Relaxed structures from a DFT study of these cases:
- B in place of one Ti atom 0.2 Å below the Si/Ti-terminated Ti5Si3(0001) surface
- B in place of one Ti atom 1.1 Å below the Si/Ti-terminated Ti5Si3(0001) surface
- B in place of one Ti atom 3.8 Å below the Si/Ti-terminated Ti5Si3(0001) surface
- B in place of one Ti atom 5.1 Å below the Si/Ti-terminated Ti5Si3(0001) surface

They can include metastable forms, forms that only their symmetry keeps from distorting, and reference structures, such as a clean host or a free molecule. Many lattices were held, and may come from another functional. Learned potentials proposed many of the starting structures, and made any amorphous part.

A slab (1 B, 18 Si and 27 Ti atoms), relaxed in rev-vdW-DF2 with the first 16 atoms held:
46
Lattice="7.4436 0 0 -3.7218 6.4463 0 0 0 26.3" pbc="T T F"
Si 2.915 0 5.5
Ti 5.585 0 5.5
Ti 0.929 1.609 5.5
Si -1.458 2.524 5.5
Si 2.264 3.922 5.5
Ti -2.793 4.837 5.5
Ti 3.722 2.149 6.776
Ti 0 4.298 6.776
Ti 1.858 0 8.052
Si 4.529 0 8.052
Ti -0.929 1.609 8.052
Si 1.458 2.524 8.052
Si -2.264 3.922 8.052
Ti 2.793 4.837 8.052
Ti 3.722 2.149 9.328
Ti 0 4.298 9.328
Si 2.915 0 10.576
Ti 5.597 0 10.629
Ti 0.919 1.6 10.597
Si -1.463 2.533 10.613
Si 2.259 3.914 10.613
Ti 4.641 4.846 10.597
Ti 3.719 2.132 11.881
Ti -0.002 4.314 11.882
Ti 1.836 0 13.075
Si 1.446 2.519 13.143
Si 5.169 3.928 13.143
Si 4.503 0 13.242
Ti 6.503 1.604 13.16
Ti 2.781 4.843 13.16
Ti 3.719 2.2 14.454
Ti -0.003 4.246 14.454
Si 2.933 0 15.561
Ti 5.621 0 15.721
Ti 0.872 1.579 15.668
Ti 4.593 4.867 15.669
Si 5.924 2.591 15.86
Si 2.202 3.855 15.86
B 0.128 0 17.016
Ti 3.704 1.908 17.175
Ti -0.018 4.538 17.175
Si 1.509 2.739 18.045
Si 5.231 3.707 18.045
Ti -0.767 1.56 18.196
Ti 2.955 4.886 18.196
Si 4.776 0 18.437

A slab (1 B, 18 Si and 27 Ti atoms), relaxed in rev-vdW-DF2 with the first 16 atoms held:
46
Lattice="7.4436 0 0 -3.7218 6.4463 0 0 0 26.3" pbc="T T F"
Si 2.915 0 5.5
Ti 5.585 0 5.5
Ti 0.929 1.609 5.5
Si -1.458 2.524 5.5
Si 2.264 3.922 5.5
Ti -2.793 4.837 5.5
Ti 3.722 2.149 6.776
Ti 0 4.298 6.776
Ti 1.858 0 8.052
Si 4.529 0 8.052
Ti -0.929 1.609 8.052
Si 1.458 2.524 8.052
Si -2.264 3.922 8.052
Ti 2.793 4.837 8.052
Ti 3.722 2.149 9.328
Ti 0 4.298 9.328
Ti 0.922 1.598 10.605
Si -1.461 2.532 10.6
Si 2.26 3.914 10.607
Ti 4.644 4.847 10.606
Si -0.802 6.445 10.597
Ti 1.874 6.446 10.613
Ti 3.729 2.14 11.878
Ti -0.009 4.303 11.883
Ti 6.514 1.594 13.14
Si 1.46 2.538 13.133
Ti 2.796 4.851 13.138
Ti -1.869 6.443 13.129
Si 5.174 3.914 13.167
Si 0.798 6.436 13.185
Ti 3.709 2.117 14.451
Ti -0.027 4.3 14.478
Ti 0.886 1.595 15.56
Ti 5.66 0.018 15.691
Si 2.26 3.9 15.669
Ti -2.829 4.905 15.651
Si 5.906 2.587 15.815
Si -0.733 6.426 15.873
B 0.201 0.12 17.081
Ti 3.605 2.224 17.162
Ti 0.204 4.1 17.186
Si 1.334 1.73 18.117
Si -2.166 3.913 18.057
Ti 2.867 4.958 18.077
Ti 6.347 1.523 18.198
Si 0.675 6.394 18.155

A slab (1 B, 18 Si and 27 Ti atoms), relaxed in rev-vdW-DF2 with the first 16 atoms held:
46
Lattice="7.4436 0 0 -3.7218 6.4463 0 0 0 26.3" pbc="T T F"
Si 2.915 0 5.5
Ti 5.585 0 5.5
Ti 0.929 1.609 5.5
Si -1.458 2.524 5.5
Si 2.264 3.922 5.5
Ti -2.793 4.837 5.5
Ti 3.722 2.149 6.776
Ti 0 4.298 6.776
Ti 1.858 0 8.052
Si 4.529 0 8.052
Ti -0.929 1.609 8.052
Si 1.458 2.524 8.052
Si -2.264 3.922 8.052
Ti 2.793 4.837 8.052
Ti 3.722 2.149 9.328
Ti 0 4.298 9.328
Ti 5.6 0.002 10.601
Ti 0.923 1.595 10.601
Si -1.457 2.536 10.603
Si 2.255 3.917 10.603
Ti 4.642 4.849 10.601
Si -0.798 6.44 10.603
Ti 3.722 2.149 11.865
Ti 0 4.298 11.891
Si 1.449 2.539 13.145
Si -2.248 3.922 13.145
Si 0.798 6.432 13.145
Ti 1.849 0.008 13.152
Ti 6.513 1.597 13.152
Ti 2.804 4.842 13.152
Ti 3.722 2.149 14.408
Ti 0 4.298 14.551
Ti 5.634 0.001 15.631
Ti 0.906 1.567 15.631
Ti 4.626 4.878 15.631
Si 2.947 0.034 15.699
Si 5.941 2.535 15.699
Si 2.278 3.878 15.699
Ti 3.722 2.149 17.161
Ti 1.798 0.074 18.041
Ti 6.481 1.519 18.041
Ti 2.888 4.852 18.041
Si -2.092 3.943 18.15
Si 1.353 2.663 18.151
B 0 4.298 18.215
Si 0.739 6.287 18.15

A slab (1 B, 18 Si and 27 Ti atoms), relaxed in rev-vdW-DF2 with the first 16 atoms held:
46
Lattice="7.4436 0 0 -3.7218 6.4463 0 0 0 26.3" pbc="T T F"
Si 2.915 0 5.5
Ti 5.585 0 5.5
Ti 0.929 1.609 5.5
Si -1.458 2.524 5.5
Si 2.264 3.922 5.5
Ti -2.793 4.837 5.5
Ti 3.722 2.149 6.776
Ti 0 4.298 6.776
Ti 1.858 0 8.052
Si 4.529 0 8.052
Ti -0.929 1.609 8.052
Si 1.458 2.524 8.052
Si -2.264 3.922 8.052
Ti 2.793 4.837 8.052
Ti 3.722 2.149 9.328
Ti 0 4.298 9.328
Ti 5.601 0 10.608
Ti 0.924 1.597 10.601
Si -1.458 2.535 10.607
Si 2.254 3.916 10.614
Ti -2.8 4.848 10.607
Si -0.796 6.44 10.6
Ti 3.724 2.146 11.87
Ti -0.002 4.299 11.904
Ti 1.849 0.004 13.128
Ti 6.521 1.576 13.139
Si 1.444 2.536 13.137
Si -2.235 3.916 13.151
Ti 2.801 4.833 13.179
Si 0.787 6.43 13.161
Ti 3.693 2.184 14.409
Ti 0.025 4.262 14.592
Ti 0.936 1.585 15.636
Si 5.931 2.47 15.629
Ti -2.82 4.914 15.592
Ti 1.932 6.412 15.603
Si 2.985 0.042 15.655
Si 2.271 3.885 15.837
B -0.086 3.284 16.893
Ti 3.81 2.1 17.131
Si -1.853 3.882 17.941
Ti 1.921 0.066 18.05
Ti -0.78 1.397 17.966
Ti 3.166 4.891 18.091
Si 0.885 6.247 18.134
Si 1.513 2.644 18.15

A slab (1 B, 18 Si and 27 Ti atoms), relaxed in rev-vdW-DF2 with the first 16 atoms held:
46
Lattice="7.4436 0 0 -3.7218 6.4463 0 0 0 26.3" pbc="T T F"
Si 2.915 0 5.5
Ti 5.585 0 5.5
Ti 0.929 1.609 5.5
Si -1.458 2.524 5.5
Si 2.264 3.922 5.5
Ti -2.793 4.837 5.5
Ti 3.722 2.149 6.776
Ti 0 4.298 6.776
Ti 1.858 0 8.052
Si 4.529 0 8.052
Ti -0.929 1.609 8.052
Si 1.458 2.524 8.052
Si -2.264 3.922 8.052
Ti 2.793 4.837 8.052
Ti 3.722 2.149 9.328
Ti 0 4.298 9.328
Ti 5.612 0.013 10.568
Ti 0.926 1.58 10.6
Si -1.441 2.549 10.601
Si 2.229 3.921 10.587
Ti 4.633 4.845 10.595
Si -0.783 6.419 10.601
Ti 3.733 2.167 11.828
Ti -0.001 4.264 12.034
Si 4.496 0.012 13.101
Ti -0.919 1.599 13.113
Si 1.503 2.497 13.12
Ti 2.815 4.883 13.054
Ti -1.909 6.436 13.057
Si -2.26 3.915 13.181
Ti 3.719 2.125 14.359
B 0.155 3.388 14.446
Si 2.12 3.851 15.472
Si -0.801 6.398 15.535
Ti 5.586 0.006 15.6
Ti 0.868 1.498 15.605
Si 5.915 2.582 15.551
Ti 4.497 4.888 15.609
Ti -0.068 4.268 16.88
Ti 3.625 2.133 17.043
Ti 6.413 1.589 17.915
Ti 2.691 4.767 17.876
Ti -1.886 6.418 17.923
Si 1.331 2.478 18.131
Si 5.114 3.932 18.12
Si 0.754 6.399 18.125

A slab (1 B, 18 Si and 27 Ti atoms), relaxed in rev-vdW-DF2 with the first 16 atoms held:
46
Lattice="7.4436 0 0 -3.7218 6.4463 0 0 0 26.3" pbc="T T F"
Si 2.915 0 5.5
Ti 5.585 0 5.5
Ti 0.929 1.609 5.5
Si -1.458 2.524 5.5
Si 2.264 3.922 5.5
Ti -2.793 4.837 5.5
Ti 3.722 2.149 6.776
Ti 0 4.298 6.776
Ti 1.858 0 8.052
Si 4.529 0 8.052
Ti -0.929 1.609 8.052
Si 1.458 2.524 8.052
Si -2.264 3.922 8.052
Ti 2.793 4.837 8.052
Ti 3.722 2.149 9.328
Ti 0 4.298 9.328
Ti 5.613 0.012 10.604
Ti 0.932 1.592 10.597
Si -1.446 2.559 10.602
Si 2.235 3.925 10.604
Ti 4.628 4.853 10.572
Si -0.789 6.416 10.588
Ti 3.703 2.151 11.832
Ti 0.03 4.315 12.035
Si 4.528 0.052 13.125
Ti -0.898 1.577 13.059
Si 5.189 3.89 13.108
Ti 2.799 4.851 13.116
Ti -1.917 6.446 13.056
Si 1.463 2.534 13.183
Ti 3.747 2.156 14.363
B 0.725 4.88 14.447
Si -1.415 2.554 15.537
Si -0.67 6.355 15.472
Ti 5.712 0.002 15.61
Ti 0.967 1.455 15.616
Si 2.258 3.831 15.556
Ti 4.65 4.835 15.611
Ti 0.065 4.253 16.884
Ti 3.794 2.077 17.046
Ti -0.884 1.603 17.927
Ti 2.869 4.758 17.921
Ti -1.737 6.394 17.882
Si 1.491 2.462 18.126
Si -2.189 3.903 18.137
Si 0.919 6.361 18.136

A slab (1 B, 18 Si and 27 Ti atoms), relaxed in rev-vdW-DF2 with the first 16 atoms held:
46
Lattice="7.4436 0 0 -3.7218 6.4463 0 0 0 26.3" pbc="T T F"
Si 2.915 0 5.5
Ti 5.585 0 5.5
Ti 0.929 1.609 5.5
Si -1.458 2.524 5.5
Si 2.264 3.922 5.5
Ti -2.793 4.837 5.5
Ti 3.722 2.149 6.776
Ti 0 4.298 6.776
Ti 1.858 0 8.052
Si 4.529 0 8.052
Ti -0.929 1.609 8.052
Si 1.458 2.524 8.052
Si -2.264 3.922 8.052
Ti 2.793 4.837 8.052
Ti 3.722 2.149 9.328
Ti 0 4.298 9.328
Ti 5.583 0 10.588
Ti 0.925 1.579 10.576
Si -1.453 2.519 10.584
Si 2.268 3.928 10.584
Ti -2.797 4.868 10.577
Si 2.94 0 10.669
Ti 3.762 2.222 11.899
Ti 0.04 4.225 11.899
Si 4.485 0 13.1
Ti 6.521 1.57 13.158
Si 1.512 2.386 13.234
Si -2.21 4.059 13.236
Ti 2.799 4.875 13.158
B 0.222 0 14.32
Ti 3.804 2.133 14.481
Ti 0.084 4.313 14.481
Ti 2.014 6.446 15.618
Si -1.403 2.559 15.734
Si 2.318 3.886 15.736
Ti 0.979 1.538 15.784
Ti -2.744 4.908 15.785
Si 3.078 0 15.885
Ti 3.821 2.207 17.209
Ti 0.096 4.239 17.209
Ti -0.838 1.611 18.138
Ti 2.883 4.834 18.14
Si 4.651 -0.001 18.202
Ti 2.023 0 18.267
Si 1.542 2.481 18.358
Si -2.181 3.966 18.362

A slab (1 B, 18 Si and 27 Ti atoms), relaxed in rev-vdW-DF2 with the first 16 atoms held:
46
Lattice="7.4436 0 0 -3.7218 6.4463 0 0 0 26.3" pbc="T T F"
Si 2.915 0 5.5
Ti 5.585 0 5.5
Ti 0.929 1.609 5.5
Si -1.458 2.524 5.5
Si 2.264 3.922 5.5
Ti -2.793 4.837 5.5
Ti 3.722 2.149 6.776
Ti 0 4.298 6.776
Ti 1.858 0 8.052
Si 4.529 0 8.052
Ti -0.929 1.609 8.052
Si 1.458 2.524 8.052
Si -2.264 3.922 8.052
Ti 2.793 4.837 8.052
Ti 3.722 2.149 9.328
Ti 0 4.298 9.328
Si 2.942 0 10.609
Ti 0.89 1.556 10.591
Si 5.961 2.548 10.614
Si 2.239 3.899 10.614
Ti 4.612 4.891 10.59
Ti 5.625 0 10.691
Ti 3.737 2.173 11.899
Ti 0.015 4.273 11.899
B 0.123 0 12.016
Si 4.407 0 13.229
Ti 6.452 1.567 13.214
Si 1.447 2.389 13.158
Si -2.276 4.058 13.156
Ti 2.73 4.88 13.214
Ti 3.698 2.214 14.472
Ti -0.025 4.233 14.472
Si 2.911 0 15.706
Ti 5.539 0 15.762
Ti 0.854 1.566 15.782
Si 5.915 2.542 15.783
Si 2.193 3.905 15.783
Ti 4.576 4.881 15.781
Ti 3.666 2.157 17.21
Ti -0.056 4.29 17.21
Ti 1.835 0.001 18.13
Ti 6.445 1.62 18.161
Ti 2.724 4.828 18.16
Si 4.499 0 18.328
Si 1.383 2.488 18.338
Si 5.104 3.96 18.337
